Relaxed structures from a DFT study of the reaction Si-F + H2 → Si-H + HF of one molecule with one Si-F bond in fluorosilicate glass (SiOF) with 7% F (modelled as Si36F8O68)

They can include metastable forms, forms that only their symmetry keeps from distorting, and reference structures, such as a clean host or a free molecule. Many lattices were held, and may come from another functional. Learned potentials proposed many of the starting structures, and made any amorphous part.

A cell of the film with the gas or its products, at a minimum along the reaction's path (8 F, 2 H, 68 O and 36 Si atoms), relaxed in r2SCAN+rVV10:
114
Lattice="12.0532 0.0236 -0.2607 0.0233 12.0602 -0.1696 -0.2632 -0.1715 11.6149" pbc="T T T"
O 3.297 9.962 -0.08
O 10.707 2.567 0.017
Si 3.998 11.406 -0.013
O 5.866 3.407 0.083
O 3.289 7.363 0.202
O 8.938 0.647 0.373
O 10.854 8.511 0.468
O 5.532 11.328 0.527
O 7.02 7.298 0.797
Si 9.789 1.802 1.121
O 3.084 0.207 1.183
O 3.493 2.775 1.153
Si 4.824 3.701 1.268
O 4.377 5.235 1.286
Si 3.494 6.55 1.583
O 8.691 2.784 1.793
Si 2.934 1.55 2.054
O 8.16 5.351 2.09
Si 10.648 8.299 2.051
F 7.381 10.436 2.112
Si 6.039 11.265 2.053
O 10.795 1.179 2.202
O 2.028 6.223 2.165
Si 7.8 6.927 2.16
O 9.141 7.805 2.342
O 1.381 1.734 2.394
O 5.583 3.279 2.647
O 11.679 7.167 2.567
O 4.307 7.356 2.733
O 10.951 9.73 2.74
O 6.292 0.688 2.79
Si 8.791 4.055 2.786
O 4.881 10.522 2.894
O 10.37 4.286 3.033
Si 0.123 1.277 3.29
O 3.856 1.483 3.415
Si 0.984 6.464 3.37
O 6.833 7.159 3.433
Si 5.437 1.89 3.478
O 0.416 11.859 3.717
Si 11.517 10.65 3.939
O 0.686 5 3.999
Si 5.331 7.304 3.991
Si 11.528 4.025 4.12
O 8.072 3.741 4.203
O 2.77 9.746 4.344
Si 4.353 10.052 4.338
O -0.076 2.448 4.401
O 1.615 7.426 4.507
O 10.272 11.336 4.697
O 5.143 8.707 4.778
O 6.099 2.136 4.937
O 8.655 1.35 5.144
O 4.998 6.132 5.07
Si 7.63 2.593 5.237
Si 1.71 8.875 5.216
O 0.309 9.675 5.194
F 7.557 10.01 5.421
O 4.644 11.224 5.405
O 10.956 4.411 5.592
F 10.744 7.006 5.729
Si 9.674 0.352 5.901
Si 11.335 5.724 6.45
F 10.841 1.192 6.551
Si 4.644 5.939 6.643
F 7.691 3.159 6.71
O 3.353 4.957 6.789
O 0.881 5.866 6.755
O 2.155 8.709 6.764
Si 7.724 10.575 6.892
O 8.952 11.616 6.912
Si 4.822 11.254 7.007
O 6.402 11.391 7.314
O 5.881 5.302 7.444
O 4.308 7.338 7.359
Si 1.973 5.052 7.607
O 4.292 9.908 7.708
O 3.99 0.451 7.759
Si 3.389 8.578 7.807
O 10.809 5.619 7.947
O 8.022 9.338 7.881
O 1.39 3.602 8.002
O 8.253 5.677 8.437
Si 6.746 5.226 8.798
F 2.174 5.866 8.947
Si 9.702 5.463 9.098
Si 3.578 0.983 9.22
O 2.02 1.384 9.241
O 11.644 2.293 9.222
Si 1.118 2.703 9.317
O 2.908 8.381 9.336
O 6.698 3.72 9.374
Si 8.438 9.514 9.443
O 4.468 2.287 9.544
O 9.215 1.372 9.568
O 10.007 9.169 9.649
O 9.74 4.001 9.739
O 8.084 11.043 9.802
Si 10.269 2.516 10.023
O 6.243 6.238 9.959
H 3.805 4.524 10.075
O 3.825 11.88 10.135
Si 5.891 2.63 10.235
H 4.172 5.143 10.249
O 10.017 6.56 10.241
O 6.724 1.249 10.341
Si 8.152 0.507 10.449
F 0.167 7.919 10.371
O 7.643 8.475 10.364
Si 10.698 7.998 10.529
F 1.516 3.567 10.588
Si 3.482 8.401 10.849
O 5.097 8.408 10.793
Si 6.444 7.543 10.887

A cell of the film with the gas or its products, at a minimum along the reaction's path (8 F, 2 H, 68 O and 36 Si atoms), relaxed in r2SCAN+rVV10:
114
Lattice="12.0532 0.0236 -0.2607 0.0233 12.0602 -0.1696 -0.2632 -0.1715 11.6149" pbc="T T T"
H 0.288 11.658 -0.159
Si 4.118 11.346 -0.077
O 3.24 7.377 0.049
O 10.902 2.653 0.094
H 11.917 11.388 0.119
O 8.971 0.9 0.437
O 11.101 8.555 0.44
O 5.617 11.123 0.514
O 7.114 7.229 0.64
O 3.547 2.626 0.906
Si 4.707 3.755 1.08
O 3.17 0.073 1.156
Si 9.9 1.988 1.192
O 4.02 5.181 1.254
Si 3.381 6.635 1.468
Si 2.971 1.483 1.904
O 8.886 3.057 1.85
Si 10.699 8.472 1.998
Si 6.108 11.301 2.034
O 1.89 6.569 2.062
Si 7.883 7.098 2.057
O 9.139 8.104 2.147
O 1.419 1.698 2.239
O 8.411 5.583 2.208
F 7.475 10.538 2.218
O 10.835 1.33 2.315
O 5.56 3.348 2.41
O 4.335 7.4 2.533
O 6.303 0.796 2.573
O 11.014 9.927 2.635
O 11.582 7.317 2.712
Si 8.916 4.254 2.932
O 4.95 10.658 2.942
Si 0.232 1.387 3.286
O 3.866 1.544 3.277
Si 5.436 1.979 3.278
O 6.853 7.394 3.263
Si 0.958 6.651 3.365
O 10.427 4.413 3.45
Si 5.338 7.384 3.805
O 0.467 11.986 3.767
O 0.828 5.142 3.923
Si 11.527 10.785 3.904
O 7.99 3.904 4.215
O 2.737 9.875 4.221
Si 11.784 4.148 4.263
Si 4.331 10.12 4.315
O 0.205 2.588 4.374
O 1.639 7.539 4.532
O 5.053 8.717 4.677
O 10.249 11.42 4.655
O 6.054 2.214 4.753
O 5.086 6.134 4.818
O 8.616 1.446 4.965
Si 7.562 2.661 5.136
O 0.284 9.771 5.147
Si 1.711 9.025 5.16
F 7.455 10.097 5.518
O 4.598 11.204 5.471
Si 9.618 0.481 5.788
O 11.58 4.505 5.829
F 11.379 7.095 6.047
F 10.774 1.367 6.405
Si 4.814 5.942 6.403
O 3.71 4.755 6.641
F 7.569 3.08 6.658
O 2.208 8.939 6.692
O 8.871 11.828 6.837
Si 7.677 10.755 6.945
Si -0.147 5.757 7.02
O 4.213 7.278 7.067
Si 4.777 11.238 7.068
O 6.176 5.578 7.174
O 1.438 5.949 7.27
O 6.338 11.545 7.378
Si 3.43 8.541 7.671
O 4.436 9.81 7.744
O 3.804 0.343 7.81
Si 2.549 4.879 7.758
O 8.06 9.576 7.975
O 1.761 3.511 8.092
O 8.544 5.59 8.223
O 11.183 5.601 8.169
Si 6.975 5.371 8.556
F 3.261 5.366 9.095
Si 9.885 5.568 9.114
O 11.741 2.492 9.238
O 6.691 3.902 9.16
O 2.931 8.198 9.165
Si 3.628 1.022 9.262
O 4.539 2.357 9.317
Si 1.26 2.771 9.445
Si 8.453 9.793 9.539
O 2.082 1.397 9.555
O 9.296 1.618 9.639
O 6.581 6.452 9.684
O 10.021 9.47 9.776
O 8.095 11.33 9.847
O 9.883 4.214 9.974
Si 10.405 2.7 10.117
Si 5.885 2.858 10.071
O 9.959 6.834 10.116
F 0.161 8.099 10.152
O 4.078 -0.049 10.363
O 6.787 1.557 10.397
Si 8.197 0.786 10.509
Si 10.747 8.202 10.472
O 7.638 8.783 10.475
F 1.578 3.738 10.664
Si 3.505 8.348 10.669
O 5.112 8.311 10.673
Si 6.555 7.631 10.775
O 3.084 9.799 11.241
O 5.442 3.596 11.437

A cell of the film with the gas or its products, at a minimum along the reaction's path (8 F, 2 H, 68 O and 36 Si atoms), relaxed in r2SCAN+rVV10:
114
Lattice="12.0532 0.0236 -0.2607 0.0233 12.0602 -0.1696 -0.2632 -0.1715 11.6149" pbc="T T T"
O 5.675 3.687 -0.165
Si 4.1 11.243 -0.104
O 2.945 7.275 0.063
O 10.838 2.622 0.158
O 8.932 0.829 0.447
O 11.184 8.277 0.491
O 5.597 11.027 0.495
O 7.26 6.963 0.564
O 3.489 2.574 0.906
O 3.154 0.005 1.103
Si 4.666 3.686 1.078
Si 9.858 1.896 1.233
O 3.989 5.129 1.192
Si 3.289 6.537 1.488
Si 2.93 1.396 1.877
O 8.833 2.913 1.954
Si 7.912 6.933 2.043
Si 10.715 8.294 2.034
Si 6.058 11.226 2.022
O 9.138 7.975 2.149
O 1.373 1.578 2.198
O 1.851 6.389 2.166
O 10.81 1.21 2.329
O 8.456 5.449 2.32
F 7.417 10.463 2.253
O 5.494 3.289 2.427
O 6.243 0.729 2.539
O 4.278 7.352 2.473
O 11.034 9.766 2.625
O 11.551 7.156 2.827
O 4.875 10.596 2.912
Si 8.913 4.103 3.039
O 6.798 7.258 3.163
Si 0.218 1.25 3.277
O 3.813 1.455 3.256
Si 5.38 1.9 3.27
O 10.431 4.22 3.544
Si 0.931 6.502 3.478
Si 5.3 7.287 3.74
O 0.474 11.838 3.726
Si 11.524 10.652 3.882
O 0.82 5.001 4.053
O 7.978 3.769 4.319
Si 11.792 3.964 4.349
O 2.728 9.768 4.273
Si 4.322 10.023 4.301
O 0.236 2.421 4.398
O 1.646 7.427 4.593
O 5.073 8.626 4.612
O 10.236 11.311 4.594
O 5.991 2.106 4.749
O 5.006 6.047 4.756
O 8.523 1.265 4.995
Si 7.499 2.502 5.184
Si 1.696 8.922 5.207
O 0.264 9.659 5.162
O 4.647 11.083 5.46
F 7.531 9.827 5.59
Si 9.596 0.333 5.768
O 11.589 4.29 5.921
F 11.362 6.886 5.947
F 10.734 1.262 6.352
Si 4.766 5.857 6.353
O 3.671 4.673 6.635
F 7.474 2.872 6.719
O 2.172 8.86 6.749
Si 11.879 5.632 6.774
O 8.932 11.63 6.834
O 4.182 7.197 7.025
Si 7.738 10.562 6.981
O 6.151 5.501 7.092
Si 4.828 11.117 7.056
O 1.403 5.842 7.306
O 6.396 11.374 7.359
Si 3.423 8.446 7.685
O 3.888 0.256 7.77
Si 2.525 4.772 7.774
O 4.436 9.708 7.754
O 1.758 3.406 8.128
O 8.107 9.438 8.074
O 8.493 5.469 8.206
O 11.11 5.554 8.159
Si 6.915 5.313 8.501
O 6.566 3.875 9.139
F 3.248 5.276 9.105
Si 9.827 5.496 9.113
Si 3.609 0.893 9.223
O 2.97 8.072 9.191
O 11.767 2.457 9.344
O 2.044 1.211 9.448
O 4.479 2.253 9.356
Si 1.311 2.66 9.517
O 6.519 6.457 9.57
O 9.314 1.55 9.671
Si 8.358 9.732 9.655
O 8.017 11.29 9.85
O 9.841 4.155 9.992
Si 5.83 2.796 10.065
O 9.838 6.803 10.067
F 0.043 8.137 10.074
O 9.892 9.433 10.059
O 4.083 11.861 10.14
Si 10.4 2.656 10.169
O 6.784 1.534 10.376
Si 8.179 0.741 10.513
Si 10.683 8.102 10.525
O 7.41 8.786 10.534
H 1.77 3.434 10.665
Si 3.428 8.204 10.731
Si 6.508 7.482 10.806
F 0.522 5.622 10.968
O 4.993 7.975 10.967
H 1.235 6.236 11.092
O 3.069 9.682 11.261

A cell of the film after the reaction, with the volatile product taken out (7 F, 1 H, 68 O and 36 Si atoms), relaxed in r2SCAN+rVV10:
112
Lattice="12.0532 0.0236 -0.2607 0.0233 12.0602 -0.1696 -0.2632 -0.1715 11.6149" pbc="T T T"
O 5.683 3.634 -0.163
Si 4.104 11.252 -0.078
O 10.859 2.545 0.117
O 3.223 7.288 0.075
O 8.931 0.783 0.446
O 11.072 8.442 0.457
O 5.6 11.028 0.522
O 7.071 7.135 0.672
O 3.487 2.559 0.925
O 3.156 -0.008 1.146
Si 4.685 3.651 1.093
Si 9.857 1.868 1.207
O 4.024 5.092 1.247
Si 3.369 6.536 1.488
Si 2.933 1.388 1.909
O 8.841 2.93 1.873
Si 10.673 8.356 2.016
Si 6.076 11.19 2.048
O 1.878 6.442 2.079
Si 7.851 6.982 2.079
O 1.376 1.577 2.239
O 8.363 5.459 2.213
O 9.116 7.976 2.169
F 7.443 10.428 2.239
O 10.796 1.203 2.324
O 5.529 3.236 2.424
O 6.264 0.682 2.602
O 4.314 7.293 2.564
O 11.567 7.203 2.72
O 10.979 9.808 2.657
Si 8.879 4.137 2.944
O 4.913 10.533 2.94
Si 0.193 1.269 3.292
O 3.827 1.443 3.284
Si 5.399 1.87 3.297
O 6.832 7.273 3.296
O 10.397 4.305 3.441
Si 0.939 6.534 3.379
Si 5.317 7.271 3.837
O 0.44 11.871 3.778
O 0.799 5.026 3.937
Si 11.499 10.672 3.919
O 7.967 3.789 4.237
O 2.714 9.763 4.247
Si 11.747 4.035 4.267
Si 4.309 10.007 4.326
O 0.166 2.475 4.375
O 1.618 7.426 4.542
O 5.034 8.609 4.7
O 10.225 11.315 4.668
O 6.016 2.112 4.771
O 5.056 6.022 4.847
O 8.571 1.325 4.99
Si 7.527 2.549 5.156
Si 1.683 8.911 5.177
O 0.257 9.657 5.16
F 7.454 9.966 5.529
O 4.593 11.1 5.468
Si 9.589 0.37 5.807
O 11.529 4.39 5.831
F 11.345 6.978 6.054
F 10.737 1.268 6.417
Si 4.783 5.83 6.433
F 7.534 2.973 6.676
O 3.687 4.64 6.675
O 2.169 8.82 6.711
Si 11.87 5.661 6.764
O 8.859 11.703 6.857
Si 7.667 10.626 6.957
O 4.179 7.166 7.091
Si 4.764 11.127 7.067
O 6.148 5.477 7.204
O 1.404 5.823 7.262
O 6.326 11.415 7.384
Si 3.397 8.434 7.687
O 4.403 9.703 7.742
O 3.801 0.24 7.802
Si 2.507 4.754 7.773
O 8.046 9.447 7.989
O 1.722 3.389 8.107
O 8.517 5.481 8.241
O 11.154 5.488 8.178
Si 6.95 5.259 8.582
F 3.183 5.259 9.126
Si 9.86 5.452 9.128
O 6.665 3.786 9.176
O 2.902 8.1 9.185
Si 3.602 0.908 9.255
O 4.505 2.25 9.325
O 11.728 2.38 9.28
O 2.054 1.261 9.539
Si 1.258 2.67 9.503
Si 8.438 9.672 9.552
O 9.273 1.503 9.653
O 6.561 6.329 9.722
O 10.008 9.354 9.789
O 8.078 11.21 9.853
O 9.855 4.099 9.987
Si 10.381 2.585 10.135
Si 5.856 2.736 10.077
O 9.939 6.716 10.133
F 0.143 7.976 10.179
O 4.095 11.899 10.183
O 6.757 1.431 10.39
Si 8.17 0.668 10.514
Si 10.725 8.084 10.49
O 7.627 8.663 10.493
H 1.602 3.54 10.634
O 5.094 8.211 10.673
Si 3.486 8.252 10.684
Si 6.532 7.522 10.797
O 3.068 9.703 11.258

A cell of the film after the reaction, with the volatile product taken out (7 F, 1 H, 68 O and 36 Si atoms), relaxed in r2SCAN+rVV10:
112
Lattice="12.0532 0.0236 -0.2607 0.0233 12.0602 -0.1696 -0.2632 -0.1715 11.6149" pbc="T T T"
Si 4.115 11.258 -0.103
O 10.87 2.567 0.11
O 3.174 7.301 0.058
O 8.948 0.799 0.431
O 11.101 8.415 0.448
O 5.609 11.034 0.501
O 7.119 7.092 0.628
O 3.495 2.57 0.899
O 3.164 0.002 1.116
Si 4.688 3.668 1.069
Si 9.871 1.883 1.197
O 4.023 5.108 1.213
Si 3.353 6.543 1.466
Si 2.941 1.397 1.881
O 8.85 2.937 1.869
Si 10.687 8.349 2.004
Si 6.084 11.208 2.026
O 1.871 6.426 2.074
Si 7.871 6.978 2.055
O 9.124 7.987 2.147
O 1.384 1.585 2.212
O 8.4 5.467 2.228
F 7.452 10.449 2.223
O 10.809 1.219 2.315
O 5.527 3.256 2.405
O 4.304 7.309 2.531
O 6.27 0.703 2.569
O 11 9.805 2.636
O 11.565 7.195 2.726
O 4.921 10.556 2.921
Si 8.897 4.134 2.95
O 6.827 7.28 3.247
Si 0.211 1.272 3.275
O 3.831 1.453 3.256
Si 5.402 1.886 3.272
Si 0.942 6.532 3.38
O 10.415 4.282 3.455
O 0.457 11.87 3.749
Si 5.316 7.281 3.797
Si 11.515 10.674 3.896
O 0.81 5.029 3.953
O 7.976 3.786 4.237
O 2.726 9.776 4.231
Si 11.768 4.022 4.276
Si 4.321 10.019 4.304
O 0.2 2.468 4.37
O 1.634 7.436 4.527
O 10.238 11.32 4.639
O 6.014 2.118 4.749
O 5.046 8.618 4.665
O 5.056 6.032 4.809
O 8.563 1.312 4.972
Si 7.526 2.541 5.145
O 0.27 9.664 5.145
Si 1.698 8.92 5.162
F 7.469 9.95 5.526
O 4.611 11.104 5.452
Si 9.596 0.367 5.782
O 11.554 4.369 5.843
F 11.357 6.959 6.022
F 10.739 1.278 6.386
Si 4.795 5.84 6.396
O 3.699 4.651 6.646
F 7.53 2.951 6.669
O 2.187 8.831 6.696
Si 11.888 5.657 6.755
O 8.881 11.693 6.837
Si 7.684 10.623 6.947
O 4.198 7.176 7.063
Si 4.782 11.133 7.051
O 6.166 5.481 7.156
O 1.42 5.832 7.254
O 6.345 11.421 7.366
Si 3.417 8.44 7.667
O 4.422 9.709 7.727
O 3.819 0.249 7.781
Si 2.529 4.764 7.755
O 8.06 9.453 7.99
O 1.746 3.401 8.097
O 8.532 5.479 8.205
O 11.171 5.503 8.172
Si 6.962 5.276 8.54
F 3.22 5.269 9.101
Si 9.866 5.464 9.107
Si 3.618 0.917 9.234
O 6.666 3.815 9.154
O 2.925 8.101 9.165
O 4.522 2.259 9.305
O 11.751 2.405 9.276
O 2.071 1.271 9.523
Si 1.283 2.685 9.494
O 9.298 1.515 9.64
Si 8.435 9.692 9.555
O 6.576 6.37 9.659
O 10.002 9.376 9.815
O 8.079 11.234 9.836
O 9.864 4.114 9.973
Si 10.399 2.603 10.125
Si 5.868 2.758 10.057
O 9.925 6.735 10.104
F 0.134 7.988 10.144
O 4.112 11.905 10.159
O 6.78 1.463 10.375
Si 8.187 0.689 10.499
Si 10.726 8.091 10.479
O 7.604 8.697 10.493
H 1.636 3.554 10.624
O 5.086 8.178 10.709
Si 3.481 8.25 10.674
Si 6.541 7.521 10.778
O 3.076 9.712 11.23
O 5.428 3.481 11.432

A cell of the film with the gas or its products, at a minimum along the reaction's path (8 F, 2 H, 68 O and 36 Si atoms), relaxed in r2SCAN+rVV10:
114
Lattice="12.0532 0.0236 -0.2607 0.0233 12.0602 -0.1696 -0.2632 -0.1715 11.6149" pbc="T T T"
O 5.579 3.761 -0.163
Si 4.051 11.288 -0.048
O 3.167 7.329 0.071
O 10.863 2.621 0.16
O 8.909 0.893 0.495
O 11.057 8.532 0.472
O 7.061 7.156 0.641
O 5.539 11.037 0.562
O 3.452 2.565 0.927
Si 4.593 3.714 1.103
O 3.092 0.007 1.184
Si 9.843 1.973 1.253
O 3.881 5.124 1.305
Si 3.281 6.598 1.496
Si 2.885 1.418 1.928
O 8.84 3.059 1.899
Si 10.621 8.456 2.024
O 1.784 6.579 2.075
Si 7.817 7.075 2.069
O 9.053 8.106 2.124
Si 6.029 11.26 2.076
O 1.334 1.62 2.275
O 8.374 5.579 2.28
F 7.398 10.508 2.283
O 10.757 1.307 2.388
O 5.463 3.309 2.425
O 6.218 0.766 2.572
O 4.247 7.353 2.559
O 10.937 9.9 2.682
O 11.477 7.288 2.754
Si 8.848 4.238 3.003
O 4.872 10.643 3.001
Si 0.16 1.349 3.348
O 3.783 1.491 3.298
Si 5.348 1.939 3.29
O 6.769 7.388 3.256
Si 0.861 6.626 3.386
O 10.339 4.37 3.581
Si 5.263 7.349 3.82
O 0.379 11.955 3.848
O 0.747 5.106 3.915
Si 11.441 10.745 3.963
O 7.879 3.875 4.249
Si 11.738 4.12 4.322
O 2.653 9.83 4.254
O 0.164 2.563 4.422
Si 4.247 10.082 4.361
O 1.549 7.494 4.563
O 4.971 8.675 4.701
O 10.157 11.368 4.717
O 5.964 2.162 4.767
O 5.038 6.093 4.832
H 8.843 8.23 4.936
O 8.532 1.414 4.973
Si 7.466 2.618 5.158
H 9.442 7.904 5.236
Si 1.631 8.979 5.196
O 0.203 9.725 5.197
O 4.5 11.152 5.531
F 7.329 10.107 5.579
Si 9.523 0.456 5.819
O 11.607 4.494 5.892
F 11.421 7.084 6.165
F 10.68 1.35 6.423
Si 4.782 5.899 6.419
F 7.466 3.015 6.686
O 3.69 4.701 6.671
O 2.148 8.879 6.719
O 8.761 11.838 6.878
Si 7.574 10.759 7.006
Si -0.129 5.724 7.113
O 4.173 7.23 7.086
Si 4.675 11.195 7.128
O 6.157 5.55 7.176
O 1.452 5.906 7.385
O 6.229 11.534 7.45
Si 3.369 8.478 7.697
Si 2.561 4.813 7.823
O 4.361 9.757 7.797
O 3.681 0.283 7.869
O 7.979 9.582 8.031
O 1.747 3.457 8.152
O 8.524 5.512 8.244
O 11.167 5.549 8.242
Si 6.945 5.344 8.567
F 3.313 5.271 9.148
O 6.614 3.896 9.197
Si 9.849 5.539 9.162
O 2.866 8.112 9.185
Si 3.562 0.983 9.317
O 4.491 2.307 9.324
O 11.692 2.482 9.297
Si 1.214 2.75 9.511
Si 8.376 9.799 9.594
O 2.029 1.375 9.656
O 9.239 1.624 9.702
O 6.576 6.463 9.664
O 9.945 9.477 9.832
O 8.025 11.339 9.896
Si 5.807 2.848 10.103
O 9.851 4.212 10.065
O 9.886 6.838 10.125
Si 10.36 2.691 10.186
F 0.085 8.104 10.163
O 4.042 -0.078 10.416
O 6.729 1.571 10.466
Si 10.678 8.199 10.502
O 7.559 8.794 10.536
Si 8.134 0.793 10.568
F 1.522 3.746 10.71
O 5.045 8.246 10.697
Si 3.439 8.289 10.685
Si 6.505 7.603 10.792
O 3.017 9.75 11.232

A cell of the film with the gas or its products, at a minimum along the reaction's path (8 F, 2 H, 68 O and 36 Si atoms), relaxed in r2SCAN+rVV10:
114
Lattice="12.0532 0.0236 -0.2607 0.0233 12.0602 -0.1696 -0.2632 -0.1715 11.6149" pbc="T T T"
O 5.63 3.768 -0.143
Si 4.062 11.33 -0.049
O 10.855 2.648 0.134
O 3.157 7.367 0.076
O 8.915 0.907 0.473
O 11.057 8.521 0.484
O 5.557 11.1 0.549
O 7.085 7.182 0.648
O 3.478 2.609 0.935
Si 4.629 3.747 1.112
O 3.107 0.054 1.182
Si 9.846 1.991 1.231
O 3.934 5.169 1.284
Si 3.294 6.624 1.494
Si 2.902 1.463 1.93
O 8.836 3.065 1.886
Si 10.638 8.459 2.039
O 1.8 6.559 2.081
Si 7.824 7.088 2.083
Si 6.048 11.297 2.066
O 9.073 8.102 2.177
O 1.349 1.672 2.264
O 8.357 5.581 2.277
F 7.42 10.546 2.26
O 10.773 1.329 2.36
O 5.481 3.345 2.446
O 6.232 0.797 2.59
O 4.243 7.39 2.564
O 10.958 9.913 2.672
O 11.505 7.302 2.771
Si 8.859 4.245 2.988
O 4.893 10.655 2.979
Si 0.172 1.377 3.326
O 3.794 1.527 3.305
Si 5.361 1.971 3.307
O 6.766 7.407 3.255
Si 0.89 6.64 3.4
O 10.367 4.392 3.519
Si 5.263 7.377 3.822
O 0.405 11.977 3.81
Si 11.47 10.771 3.941
O 0.771 5.131 3.959
O 7.921 3.873 4.256
Si 11.736 4.137 4.312
O 2.676 9.877 4.256
Si 4.271 10.114 4.349
O 0.16 2.579 4.415
O 1.592 7.531 4.551
O 4.982 8.705 4.704
O 10.188 11.401 4.691
O 5.977 2.195 4.784
O 5.033 6.123 4.835
O 8.532 1.41 4.997
Si 7.486 2.63 5.172
Si 1.657 9.014 5.19
O 0.227 9.756 5.184
H 8.909 6.866 5.274
H 8.509 6.295 5.537
O 4.546 11.192 5.508
F 7.408 10.057 5.572
Si 9.551 0.462 5.82
O 11.552 4.502 5.879
F 11.396 7.103 6.084
F 10.699 1.367 6.425
Si 4.772 5.928 6.421
F 7.495 3.045 6.696
O 3.674 4.737 6.668
O 2.16 8.918 6.72
Si 11.885 5.78 6.806
O 8.82 11.807 6.877
Si 7.627 10.732 6.991
O 4.173 7.261 7.092
Si 4.725 11.222 7.105
O 6.143 5.567 7.181
O 1.416 5.934 7.33
O 6.287 11.525 7.415
Si 3.383 8.52 7.698
O 3.754 0.329 7.847
Si 2.526 4.855 7.799
O 4.383 9.793 7.778
O 8.014 9.564 8.032
O 1.726 3.492 8.129
O 8.502 5.557 8.249
O 11.139 5.615 8.205
Si 6.928 5.37 8.574
F 3.25 5.331 9.133
Si 9.839 5.568 9.145
O 6.62 3.915 9.198
O 2.885 8.17 9.191
Si 3.578 1.011 9.297
O 4.484 2.35 9.345
O 11.694 2.486 9.274
Si 1.214 2.759 9.481
O 2.032 1.383 9.594
Si 8.394 9.803 9.596
O 9.241 1.633 9.678
O 6.544 6.48 9.675
O 9.962 9.488 9.852
O 8.036 11.344 9.88
O 9.855 4.224 10.02
Si 5.82 2.864 10.106
O 9.886 6.847 10.133
Si 10.36 2.704 10.158
F 0.095 8.104 10.18
O 4.036 -0.055 10.399
O 6.732 1.571 10.436
Si 8.141 0.8 10.546
Si 10.686 8.201 10.514
O 7.568 8.803 10.534
F 1.531 3.733 10.696
Si 3.445 8.328 10.699
O 5.051 8.279 10.73
Si 6.506 7.623 10.803
O 3.027 9.787 11.255

A cell of the film with the gas or its products, at a minimum along the reaction's path (8 F, 2 H, 68 O and 36 Si atoms), relaxed in r2SCAN+rVV10:
114
Lattice="12.0532 0.0236 -0.2607 0.0233 12.0602 -0.1696 -0.2632 -0.1715 11.6149" pbc="T T T"
O 5.696 3.734 -0.058
Si 3.978 11.267 -0.067
O 10.856 2.634 0.128
O 3.11 7.286 0.114
O 8.93 0.881 0.473
O 11.181 8.267 0.524
O 5.486 11.015 0.478
O 7.071 7.056 0.701
O 3.544 2.559 0.999
O 3.074 0.01 1.194
Si 9.872 1.952 1.231
Si 4.689 3.701 1.19
O 3.987 5.122 1.357
Si 3.316 6.567 1.541
O 8.857 2.987 1.939
Si 2.953 1.411 1.981
F 7.393 10.426 2.049
Si 6.014 11.222 1.974
Si 7.845 6.993 2.118
Si 10.697 8.306 2.057
O 1.844 6.469 2.175
O 9.117 7.99 2.171
O 10.825 1.275 2.327
O 1.413 1.669 2.347
O 6.253 0.724 2.444
O 8.345 5.487 2.361
O 5.539 3.288 2.525
O 4.285 7.376 2.565
O 11.002 9.797 2.617
O 11.535 7.188 2.87
O 4.895 10.601 2.943
Si 8.892 4.157 3.049
Si 0.197 1.317 3.344
O 3.883 1.422 3.334
Si 5.457 1.86 3.301
O 6.816 7.375 3.302
O 10.419 4.343 3.51
Si 0.932 6.545 3.492
Si 5.296 7.352 3.833
H 8 10.869 3.838
O 0.422 11.893 3.776
Si 11.484 10.684 3.879
O 0.823 5.037 4.064
O 8.015 3.762 4.35
O 2.697 9.799 4.264
Si 4.288 10.079 4.334
Si 11.747 4.05 4.362
F 7.36 11.276 4.398
O 0.136 2.479 4.476
O 10.142 11.31 4.54
O 1.622 7.463 4.628
O 5.048 8.696 4.701
O 6.148 1.971 4.753
O 5.036 6.105 4.845
Si 1.665 8.969 5.216
O 0.224 9.694 5.158
O 8.753 1.43 5.32
Si 7.574 2.526 5.279
O 4.545 11.151 5.496
Si 9.646 0.226 5.913
O 11.509 4.411 5.923
H 7.552 9.419 5.86
F 11.288 7.006 6.04
Si 4.744 5.927 6.429
F 10.931 0.873 6.573
O 3.644 4.737 6.66
F 7.351 3.022 6.76
Si 11.834 5.726 6.802
O 2.12 8.926 6.763
O 8.94 11.388 6.845
Si 7.716 10.325 6.994
O 4.123 7.266 7.064
Si 4.828 11.15 7.081
O 6.098 5.589 7.223
O 1.365 5.925 7.296
O 6.42 11.258 7.308
Si 3.354 8.512 7.723
O 4.002 0.355 7.835
Si 2.482 4.857 7.776
O 4.349 9.783 7.804
O 1.684 3.494 8.093
O 8.477 5.504 8.232
O 11.118 5.591 8.218
O 8.047 9.346 8.246
Si 6.905 5.375 8.598
F 3.19 5.334 9.118
Si 9.805 5.533 9.138
O 6.564 3.935 9.24
O 2.887 8.117 9.216
Si 3.607 0.973 9.265
O 11.697 2.458 9.268
O 2.025 1.3 9.398
Si 1.222 2.688 9.419
O 4.444 2.343 9.463
O 9.254 1.583 9.672
O 6.594 6.514 9.696
Si 8.377 9.751 9.773
O 8.006 11.307 9.92
O 9.836 4.184 10.009
Si 10.362 2.67 10.148
O 9.83 6.822 10.115
F 0.051 8.055 10.119
O 9.942 9.477 10.1
Si 5.815 2.855 10.158
O 3.93 -0.129 10.376
O 6.744 1.557 10.423
Si 8.143 0.769 10.548
Si 10.688 8.121 10.559
F 1.617 3.573 10.678
Si 3.409 8.253 10.74
O 5.013 8.188 10.821
O 7.522 8.815 10.758
Si 6.492 7.583 10.89
O 2.952 9.709 11.28
